Relaxed structures from a DFT study of B on Ge's site at the Lomer edge dislocation in Ge (Fd-3m)

They can include metastable forms and reference structures, such as a clean host or a free molecule. Learned potentials proposed many of the starting structures, and made any amorphous part.

The defect in the dipole's cell (BGe559, charge -1), relaxed in r2SCAN:
560
Lattice="19.962 -20.1924 -2.0262 19.9653 20.1924 1.9898 0 0 16.0607" pbc="T T T"
Ge 20.04 -18.034 -0.019
Ge 22.147 -16.591 -0.022
Ge 18.161 -16.55 -0.019
Ge 20.482 -12.272 -0.02
Ge 24.497 -12.27 -0.025
Ge 16.581 -12.212 -0.016
Ge 12.628 -12.136 -0.047
Ge 14.632 -10.798 -0.031
Ge 18.552 -10.793 -0.016
Ge 22.493 -10.821 -0.023
Ge 26.566 -10.844 -0.026
Ge 8.648 -6.778 -0.01
Ge 12.64 -6.777 -0.013
Ge 16.514 -6.614 -0.014
Ge 20.393 -6.491 -0.019
Ge 24.427 -6.446 -0.024
Ge 28.558 -6.299 -0.027
Ge 32.658 -6.299 -0.03
Ge 10.643 -5.478 -0.01
Ge 6.784 -5.268 -0.008
Ge 14.504 -5.268 -0.013
Ge 18.35 -5.061 -0.017
Ge 22.333 -5.031 -0.021
Ge 26.399 -4.948 -0.025
Ge 34.816 -4.948 -0.033
Ge 30.608 -4.762 -0.029
Ge 9.398 -1.312 -0.009
Ge 11.891 -1.312 -0.01
Ge 5.633 -0.823 -0.004
Ge 15.655 -0.822 -0.016
Ge 1.6 -0.746 -0.002
Ge 19.689 -0.746 -0.018
Ge 23.734 -0.686 -0.022
Ge 37.483 -0.685 -0.037
Ge 27.852 -0.511 -0.042
Ge 33.365 -0.511 -0.05
Ge 30.609 4.199 1.88
Ge 28.627 8.055 1.946
Ge 19.68 -19.443 1.989
Ge 22.33 -15.156 1.986
Ge 18.349 -15.132 1.989
Ge 20.388 -13.699 1.988
Ge 24.421 -13.737 1.983
Ge 16.511 -13.582 1.992
Ge 14.645 -9.45 1.981
Ge 10.644 -9.438 1.993
Ge 18.555 -9.4 1.991
Ge 22.497 -9.367 1.985
Ge 26.569 -9.339 1.982
Ge 30.608 -9.329 1.979
Ge 8.633 -8.112 1.997
Ge 12.653 -8.11 1.993
Ge 16.571 -7.997 1.987
Ge 20.483 -7.919 1.989
Ge 24.498 -7.915 1.983
Ge 28.581 -7.82 1.98
Ge 10.644 -4.177 1.998
Ge 6.87 -3.907 2
Ge 14.419 -3.907 1.996
Ge 18.169 -3.645 1.991
Ge 22.156 -3.596 1.986
Ge 26.277 -3.476 1.977
Ge 34.94 -3.475 1.969
Ge 30.609 -3.22 1.975
Ge 8.872 -2.601 1.998
Ge 12.416 -2.603 1.997
Ge 5.192 -2.222 2.003
Ge 16.096 -2.221 1.992
Ge 20.046 -2.156 1.99
Ge 24.071 -2.105 1.985
Ge 37.145 -2.104 1.97
Ge 28.245 -1.939 1.968
Ge 32.971 -1.939 1.961
Ge 8.272 1.971 2.001
Ge 13.017 1.971 1.994
Ge 4.101 2.113 2.005
Ge 17.188 2.114 1.99
Ge 21.212 2.158 1.987
Ge 25.169 2.227 1.983
Ge 36.048 2.228 1.972
Ge 28.85 2.609 1.967
Ge 32.368 2.608 1.966
Ge 10.644 3.24 1.997
Ge 6.3 3.496 2.001
Ge 14.988 3.496 1.994
Ge 19.104 3.602 1.99
Ge 23.091 3.642 1.986
Ge 26.845 3.913 1.97
Ge 34.37 3.913 1.967
Ge 8.619 7.83 1.999
Ge 12.672 7.83 1.996
Ge 16.756 7.923 1.993
Ge 20.772 7.921 1.987
Ge 24.672 7.981 1.982
Ge 10.645 9.339 1.997
Ge 14.685 9.348 1.995
Ge 18.759 9.371 1.991
Ge 22.7 9.401 1.985
Ge 26.621 9.393 1.966
Ge 30.609 9.418 1.974
Ge 24.74 13.579 1.984
Ge 16.827 13.746 1.994
Ge 20.86 13.702 1.989
Ge 22.902 15.131 1.987
Ge 18.92 15.162 1.99
Ge 30.61 5.453 3.944
Ge 20.043 -18.035 3.997
Ge 22.149 -16.591 3.994
Ge 18.164 -16.549 3.997
Ge 20.485 -12.271 3.997
Ge 24.498 -12.269 3.991
Ge 16.581 -12.214 4.001
Ge 12.649 -12.102 4.003
Ge 10.643 -10.768 4.005
Ge 14.65 -10.775 4.001
Ge 18.553 -10.794 3.999
Ge 22.495 -10.819 3.994
Ge 26.567 -10.843 3.99
Ge 8.647 -6.782 4.006
Ge 12.641 -6.781 4.003
Ge 16.507 -6.627 4
Ge 20.392 -6.491 3.995
Ge 24.429 -6.443 3.989
Ge 28.559 -6.298 3.987
Ge 32.659 -6.298 3.984
Ge 10.643 -5.482 4.005
Ge 6.785 -5.271 4.007
Ge 14.503 -5.271 4.002
Ge 18.344 -5.069 3.997
Ge 22.332 -5.03 3.993
Ge 26.401 -4.943 3.986
Ge 34.814 -4.943 3.979
Ge 30.608 -4.761 3.983
Ge 9.398 -1.312 4.005
Ge 11.891 -1.312 4.004
Ge 5.634 -0.823 4.011
Ge 15.653 -0.822 3.999
Ge 1.602 -0.746 4.012
Ge 19.687 -0.746 3.997
Ge 23.731 -0.688 3.994
Ge 37.487 -0.686 3.979
Ge 27.838 -0.541 3.988
Ge 33.38 -0.54 3.981
Ge 7.863 0.554 4.008
Ge 13.424 0.555 4.001
Ge 3.759 0.694 4.012
Ge 17.529 0.695 3.998
Ge 21.571 0.749 3.994
Ge 25.606 0.829 3.991
Ge 35.611 0.831 3.979
Ge 29.364 1.331 3.982
Ge 31.853 1.331 3.981
Ge 10.645 4.777 4.005
Ge 6.434 4.96 4.009
Ge 14.856 4.96 4.002
Ge 18.923 5.037 3.997
Ge 22.904 5.059 3.993
Ge 26.752 5.266 3.983
Ge 34.466 5.266 3.979
Ge 8.592 6.311 4.006
Ge 12.697 6.311 4.004
Ge 16.83 6.455 4.001
Ge 20.864 6.494 3.996
Ge 24.741 6.61 3.99
Ge 28.623 6.765 3.982
Ge 32.595 6.767 3.978
Ge 26.608 10.74 3.977
Ge 18.757 10.825 3.999
Ge 22.698 10.794 3.993
Ge 14.685 10.854 4.003
Ge 24.682 12.196 3.985
Ge 16.755 12.277 4.001
Ge 20.768 12.274 3.996
Ge 12.671 12.373 4.003
Ge 23.084 16.547 3.996
Ge 19.098 16.597 3.998
Ge 21.207 18.036 3.996
Ge 19.681 -19.444 6.004
Ge 22.33 -15.156 6.002
Ge 18.349 -15.132 6.006
Ge 20.388 -13.699 6.003
Ge 24.421 -13.737 5.999
Ge 16.511 -13.582 6.01
Ge 14.646 -9.45 6.022
Ge 10.644 -9.438 6.016
Ge 18.556 -9.399 6.007
Ge 22.498 -9.364 6.001
Ge 26.569 -9.337 5.997
Ge 30.608 -9.328 5.995
Ge 8.634 -8.111 6.016
Ge 12.653 -8.11 6.013
Ge 16.571 -7.996 6.013
Ge 20.484 -7.918 6.003
Ge 24.5 -7.911 5.999
Ge 28.582 -7.817 5.996
Ge 10.644 -4.177 6.011
Ge 6.87 -3.907 6.014
Ge 14.419 -3.907 6.01
Ge 18.169 -3.645 6.002
Ge 22.155 -3.596 6.001
Ge 26.272 -3.484 5.998
Ge 34.946 -3.484 5.991
Ge 30.609 -3.229 5.994
Ge 8.872 -2.601 6.012
Ge 12.416 -2.603 6.011
Ge 5.192 -2.222 6.017
Ge 16.096 -2.221 6.006
Ge 20.045 -2.157 6.003
Ge 24.07 -2.106 6.002
Ge 37.146 -2.105 5.987
Ge 28.24 -1.957 5.998
Ge 32.976 -1.957 5.991
Ge 8.273 1.971 6.016
Ge 13.017 1.971 6.009
Ge 4.103 2.113 6.02
Ge 17.187 2.114 6.005
Ge 21.21 2.157 6.002
Ge 25.163 2.224 6
Ge 36.054 2.225 5.989
Ge 28.839 2.607 5.995
Ge 32.379 2.605 5.994
Ge 10.644 3.24 6.013
Ge 6.301 3.496 6.016
Ge 14.987 3.496 6.01
Ge 19.103 3.602 6.006
Ge 23.087 3.643 6.002
Ge 26.837 3.913 5.996
Ge 34.379 3.913 5.993
Ge 30.609 4.182 5.994
Ge 8.619 7.831 6.014
Ge 12.672 7.831 6.012
Ge 16.755 7.923 6.009
Ge 20.769 7.922 6.004
Ge 24.671 7.978 5.999
Ge 28.606 8.088 5.996
Ge 10.645 9.34 6.013
Ge 14.685 9.349 6.011
Ge 18.757 9.373 6.007
Ge 22.699 9.399 6
Ge 26.603 9.416 5.998
Ge 24.747 13.566 5.998
Ge 16.826 13.749 6.006
Ge 20.861 13.702 6.004
Ge 22.908 15.122 6.001
Ge 18.92 15.163 6.005
Ge 20.04 -18.035 8.012
Ge 18.161 -16.551 8.013
Ge 22.147 -16.592 8.009
Ge 20.483 -12.272 8.013
Ge 24.497 -12.269 8.007
Ge 16.581 -12.211 8.017
Ge 14.632 -10.798 8.033
Ge 18.553 -10.792 8.014
Ge 22.494 -10.82 8.008
Ge 26.566 -10.844 8.005
Ge 8.648 -6.778 8.023
Ge 12.64 -6.777 8.019
Ge 16.515 -6.614 8.015
Ge 20.394 -6.49 8.011
Ge 24.43 -6.443 8.009
Ge 28.559 -6.297 8.005
Ge 32.658 -6.297 8.002
Ge 10.643 -5.478 8.02
Ge 6.784 -5.268 8.022
Ge 14.504 -5.268 8.018
Ge 18.351 -5.061 8.012
Ge 22.333 -5.03 8.01
Ge 26.402 -4.942 8.01
Ge 34.813 -4.942 8.003
Ge 30.608 -4.761 8.006
Ge 9.398 -1.313 8.02
Ge 11.891 -1.313 8.019
Ge 5.634 -0.824 8.025
Ge 15.653 -0.823 8.014
Ge 1.603 -0.747 8.027
Ge 19.686 -0.747 8.012
Ge 23.731 -0.688 8.01
Ge 37.487 -0.687 7.995
Ge 27.838 -0.541 8.008
Ge 33.38 -0.54 8.001
Ge 7.863 0.554 8.023
Ge 13.424 0.554 8.016
Ge 3.759 0.693 8.027
Ge 17.529 0.695 8.013
Ge 21.57 0.748 8.01
Ge 25.607 0.829 8.01
Ge 35.611 0.83 7.998
Ge 29.364 1.331 8.008
Ge 31.853 1.331 8.007
Ge 10.645 4.777 8.021
Ge 6.434 4.96 8.024
Ge 14.856 4.959 8.017
Ge 18.923 5.037 8.013
Ge 22.904 5.059 8.011
Ge 26.752 5.266 8.01
Ge 34.466 5.266 8.006
Ge 30.61 5.453 8.044
Ge 8.592 6.311 8.022
Ge 12.697 6.31 8.019
Ge 16.83 6.455 8.016
Ge 20.865 6.494 8.012
Ge 24.741 6.61 8.007
Ge 28.623 6.766 8.011
Ge 32.595 6.767 8.007
Ge 26.607 10.741 8.018
Ge 18.755 10.827 8.015
Ge 22.698 10.794 8.008
Ge 14.685 10.855 8.018
Ge 24.682 12.196 8.012
Ge 16.752 12.282 8.016
Ge 20.768 12.274 8.011
Ge 12.671 12.375 8.019
Ge 23.085 16.547 8.007
Ge 19.099 16.597 8.013
Ge 21.208 18.035 8.009
Ge 12.628 -12.136 8.053
Ge 19.676 -19.444 10.02
Ge 22.327 -15.157 10.018
Ge 18.343 -15.134 10.023
Ge 20.385 -13.701 10.019
Ge 24.42 -13.738 10.014
Ge 16.511 -13.579 10.023
Ge 10.644 -9.437 10.032
Ge 14.656 -9.434 10.024
Ge 18.557 -9.398 10.022
Ge 22.498 -9.366 10.016
Ge 26.569 -9.338 10.012
Ge 30.608 -9.329 10.01
Ge 8.634 -8.109 10.03
Ge 12.653 -8.108 10.027
Ge 16.58 -7.985 10.022
Ge 20.485 -7.918 10.019
Ge 24.499 -7.915 10.014
Ge 28.582 -7.819 10.011
Ge 10.644 -4.176 10.028
Ge 6.87 -3.906 10.03
Ge 14.42 -3.906 10.026
Ge 18.171 -3.642 10.02
Ge 22.157 -3.595 10.017
Ge 26.278 -3.475 10.02
Ge 34.94 -3.475 10.013
Ge 30.609 -3.22 10.013
Ge 8.872 -2.6 10.028
Ge 12.416 -2.602 10.027
Ge 5.191 -2.221 10.033
Ge 16.097 -2.22 10.022
Ge 20.047 -2.155 10.02
Ge 24.071 -2.105 10.019
Ge 37.144 -2.104 10.004
Ge 28.245 -1.938 10.028
Ge 32.971 -1.938 10.021
Ge 8.272 1.971 10.031
Ge 13.017 1.971 10.024
Ge 4.102 2.112 10.035
Ge 17.188 2.113 10.021
Ge 21.212 2.157 10.018
Ge 25.17 2.227 10.018
Ge 36.048 2.228 10.006
Ge 28.85 2.609 10.022
Ge 32.368 2.608 10.022
Ge 10.644 3.24 10.028
Ge 6.3 3.496 10.031
Ge 14.988 3.496 10.025
Ge 19.104 3.601 10.021
Ge 23.091 3.641 10.019
Ge 26.846 3.913 10.022
Ge 34.371 3.913 10.019
Ge 8.619 7.831 10.03
Ge 12.672 7.831 10.027
Ge 16.756 7.923 10.024
Ge 20.771 7.921 10.02
Ge 24.672 7.981 10.015
Ge 28.627 8.055 10.046
Ge 10.645 9.34 10.028
Ge 14.685 9.349 10.025
Ge 18.758 9.372 10.022
Ge 22.7 9.401 10.015
Ge 26.621 9.393 10.03
Ge 30.609 9.418 10.015
Ge 24.739 13.579 10.013
Ge 16.825 13.749 10.026
Ge 20.859 13.702 10.019
Ge 22.902 15.131 10.016
Ge 18.919 15.163 10.021
Ge 30.609 4.2 10.108
Ge 20.018 -18.032 12.027
Ge 18.128 -16.553 12.028
Ge 22.134 -16.592 12.024
Ge 20.485 -12.271 12.026
Ge 24.498 -12.269 12.021
Ge 16.584 -12.21 12.031
Ge 12.659 -12.106 12.033
Ge 14.653 -10.772 12.031
Ge 18.555 -10.792 12.029
Ge 22.495 -10.82 12.023
Ge 26.567 -10.844 12.02
Ge 8.647 -6.777 12.037
Ge 12.641 -6.776 12.033
Ge 16.514 -6.615 12.031
Ge 20.393 -6.491 12.026
Ge 24.428 -6.446 12.022
Ge 28.559 -6.299 12.019
Ge 32.658 -6.299 12.016
Ge 10.643 -5.477 12.035
Ge 6.784 -5.268 12.037
Ge 14.504 -5.268 12.033
Ge 18.35 -5.061 12.028
Ge 22.333 -5.031 12.025
Ge 26.399 -4.948 12.021
Ge 34.816 -4.948 12.014
Ge 30.608 -4.762 12.018
Ge 9.398 -1.311 12.036
Ge 11.891 -1.312 12.035
Ge 5.633 -0.823 12.041
Ge 15.655 -0.822 12.03
Ge 1.6 -0.745 12.044
Ge 19.689 -0.745 12.029
Ge 23.735 -0.686 12.026
Ge 37.483 -0.685 12.011
Ge 27.852 -0.511 12.039
Ge 33.366 -0.51 12.032
Ge 7.862 0.554 12.039
Ge 13.425 0.555 12.032
Ge 3.756 0.693 12.043
Ge 17.531 0.695 12.028
Ge 21.575 0.748 12.026
Ge 25.613 0.827 12.024
Ge 35.604 0.828 12.013
Ge 10.645 4.777 12.036
Ge 6.433 4.959 12.039
Ge 14.857 4.959 12.032
Ge 18.925 5.036 12.029
Ge 22.91 5.058 12.027
Ge 26.753 5.278 12.03
Ge 34.465 5.278 12.026
Ge 8.591 6.31 12.037
Ge 12.697 6.31 12.034
Ge 16.831 6.454 12.031
Ge 20.868 6.492 12.028
Ge 24.741 6.613 12.021
Ge 18.756 10.825 12.029
Ge 22.696 10.795 12.023
Ge 26.598 10.757 12.021
Ge 14.685 10.854 12.033
Ge 24.674 12.207 12.02
Ge 16.754 12.277 12.031
Ge 20.767 12.274 12.026
Ge 12.671 12.373 12.035
Ge 23.083 16.549 12.025
Ge 19.097 16.597 12.029
Ge 21.206 18.037 12.026
Ge 29.368 1.373 12.061
Ge 31.849 1.372 12.061
Ge 28.678 6.707 12.054
Ge 32.539 6.708 12.051
Ge 30.61 5.289 12.284
Ge 19.676 -19.444 14.035
Ge 22.327 -15.157 14.031
Ge 18.342 -15.134 14.033
Ge 20.384 -13.701 14.032
Ge 24.42 -13.738 14.028
Ge 16.51 -13.579 14.039
Ge 10.644 -9.437 14.038
Ge 14.656 -9.434 14.038
Ge 18.557 -9.398 14.037
Ge 22.498 -9.367 14.031
Ge 26.569 -9.339 14.027
Ge 30.608 -9.329 14.025
Ge 8.633 -8.109 14.043
Ge 12.653 -8.108 14.04
Ge 16.579 -7.986 14.04
Ge 20.485 -7.918 14.034
Ge 24.499 -7.915 14.029
Ge 28.582 -7.82 14.026
Ge 10.644 -4.176 14.043
Ge 6.87 -3.906 14.045
Ge 14.42 -3.906 14.041
Ge 18.171 -3.643 14.036
Ge 22.156 -3.597 14.032
Ge 26.272 -3.484 14.028
Ge 34.945 -3.484 14.021
Ge 30.609 -3.225 14.025
Ge 8.872 -2.6 14.043
Ge 12.416 -2.602 14.042
Ge 5.191 -2.221 14.049
Ge 16.097 -2.22 14.038
Ge 20.047 -2.156 14.035
Ge 24.071 -2.107 14.033
Ge 37.145 -2.106 14.017
Ge 28.239 -1.954 14.029
Ge 32.977 -1.955 14.022
Ge 8.27 1.971 14.047
Ge 13.02 1.971 14.04
Ge 17.197 2.114 14.036
Ge 21.235 2.161 14.033
Ge 25.218 2.229 14.03
Ge 36 2.23 14.02
Ge 29.032 2.818 14.025
Ge 32.186 2.817 14.025
Ge 10.644 3.24 14.043
Ge 6.295 3.496 14.046
Ge 14.992 3.496 14.04
Ge 19.117 3.601 14.036
Ge 23.124 3.639 14.033
Ge 26.9 3.912 14.027
Ge 34.317 3.912 14.023
B 30.609 4.139 14.025
Ge 8.619 7.831 14.045
Ge 12.672 7.83 14.042
Ge 16.755 7.923 14.039
Ge 20.769 7.922 14.034
Ge 24.669 7.983 14.029
Ge 28.596 8.085 14.027
Ge 10.645 9.339 14.043
Ge 14.685 9.348 14.041
Ge 18.757 9.372 14.037
Ge 22.697 9.401 14.031
Ge 26.6 9.419 14.028
Ge 30.609 9.412 14.025
Ge 24.74 13.578 14.029
Ge 16.827 13.746 14.039
Ge 20.86 13.702 14.034
Ge 22.902 15.13 14.032
Ge 18.92 15.162 14.036
Ge 4.093 2.113 14.051
Ge 30.61 5.289 15.765
Ge 13.425 0.554 16.047
Ge 17.531 0.695 16.044
Ge 21.575 0.748 16.04
Ge 25.613 0.827 16.037
Ge 35.604 0.828 16.026
Ge 29.367 1.372 15.989
Ge 31.849 1.372 15.988
Ge 14.858 4.959 16.047
Ge 18.925 5.036 16.042
Ge 22.91 5.058 16.037
Ge 26.753 5.278 16.024
Ge 34.464 5.278 16.02
Ge 12.697 6.31 16.049
Ge 16.831 6.454 16.046
Ge 20.868 6.491 16.04
Ge 24.741 6.613 16.037
Ge 28.678 6.707 15.999
Ge 32.539 6.708 15.995
Ge 18.756 10.825 16.044
Ge 22.696 10.795 16.038
Ge 26.598 10.757 16.035
Ge 14.685 10.854 16.048
Ge 24.674 12.207 16.038
Ge 16.754 12.278 16.047
Ge 20.767 12.274 16.041
Ge 12.671 12.373 16.05
Ge 23.083 16.549 16.04
Ge 19.098 16.596 16.044
Ge 21.206 18.036 16.041
Ge 7.862 0.554 16.054
Ge 3.757 0.693 16.058
Ge 10.645 4.777 16.051
Ge 6.433 4.959 16.054
Ge 8.591 6.31 16.052
